Relaxed surfaces of InSr3Nb8O16 (P21/m)

Miller indices refer to the conventional cell with roughly a = 5.1 Å, b = 5.9 Å, c = 25.2 Å, beta = 90.1°. A slab's termination, or an adsorbate's site, needn't be the most stable one. Unless it was free, the lattice is the bulk crystal's, which may come from another functional.

A (001) slab (2 In, 16 Nb, 32 O and 6 Sr atoms), relaxed in r2SCAN:
56
Lattice="5.0985 0 0 0 5.8882 0 0 0 40.3837" pbc="T T F"
In 1.306 1.472 7.763
O 0.475 0.031 9.563
O 2.948 1.472 9.556
O 0.475 2.913 9.563
O 2.986 4.416 9.62
Nb 4.681 1.472 10.774
Nb 2.159 2.952 10.813
Nb 4.686 4.416 10.782
Nb 2.159 5.88 10.813
O 0.429 0.018 12.117
O 2.996 1.472 12.066
O 0.429 2.926 12.117
O 3.021 4.416 12.098
Sr 1.394 4.416 13.867
Sr 4.474 1.472 13.969
O 0.337 2.97 15.743
O 0.337 5.862 15.743
O 2.872 1.472 15.763
O 2.874 4.416 15.802
Nb 1.187 1.472 17.026
Nb 3.721 0 17.061
Nb 3.721 2.944 17.061
Nb 1.187 4.416 17.095
O 2.875 1.472 18.321
O 0.338 0.026 18.382
O 0.338 2.918 18.382
O 2.871 4.416 18.361
Sr 4.472 4.416 20.146
Sr 1.397 1.472 20.237
O 2.999 1.472 22.023
O 0.434 2.97 22.002
O 0.434 5.862 22.002
O 2.994 4.416 22.062
Nb 2.148 0 23.323
Nb 4.683 1.472 23.289
Nb 2.148 2.944 23.323
Nb 4.683 4.416 23.358
O 0.434 0.026 24.641
O 2.996 1.472 24.582
O 0.434 2.918 24.641
O 2.998 4.416 24.621
Sr 1.396 4.416 26.414
Sr 4.475 1.472 26.517
O 2.848 1.472 28.285
O 0.342 2.962 28.267
O 2.873 4.416 28.318
O 0.342 5.87 28.267
Nb 3.711 0.008 29.571
Nb 1.184 1.472 29.601
Nb 3.711 2.936 29.571
Nb 1.188 4.416 29.61
O 2.884 1.472 30.764
O 0.296 2.975 30.821
O 2.922 4.416 30.828
O 0.296 5.857 30.821
In 4.564 4.416 32.62
